Relaxed surfaces of NaSnCl3 (R3c)

Miller indices refer to the conventional cell with roughly a = 7.0 Å, c = 18.9 Å. A slab's termination, or an adsorbate's site, needn't be the most stable one. Unless it was free, the lattice is the bulk crystal's, which may come from another functional.

A (10-14) slab (18 Cl, 6 Na and 6 Sn atoms), relaxed in r2SCAN+rVV10 with the first 10 atoms held:
30
Lattice="7.3198 0 0 0 10.4248 0 0 0 25.1691" pbc="T T F"
Sn 3.66 5.127 11.121
Sn 3.66 10.339 11.121
Cl 2.433 2.835 11.512
Cl 4.887 8.048 11.512
Cl 5.684 3.955 12.321
Cl 1.636 9.167 12.321
Cl 4.457 0.465 13.564
Cl 2.862 5.678 13.564
Na 3.66 3.013 14.048
Na 3.66 8.226 14.048
Sn 7.108 0.153 7.583
Sn 0.211 5.365 7.583
Cl 1.426 3.182 7.909
Cl 5.893 8.395 7.909
Cl 5.449 4.279 8.441
Cl 1.87 9.492 8.441
Cl 6.519 0.714 10.036
Cl 0.8 5.927 10.036
Na 0.03 3.244 10.315
Na 7.29 8.457 10.315
Sn 7.28 4.99 14.836
Sn 0.04 10.202 14.836
Cl 1.194 2.615 15.166
Cl 6.126 7.827 15.166
Cl 5.247 3.934 16.043
Cl 2.072 9.146 16.043
Cl 6.521 0.169 17.349
Cl 0.798 5.381 17.349
Na 7.178 2.758 17.489
Na 0.142 7.97 17.489
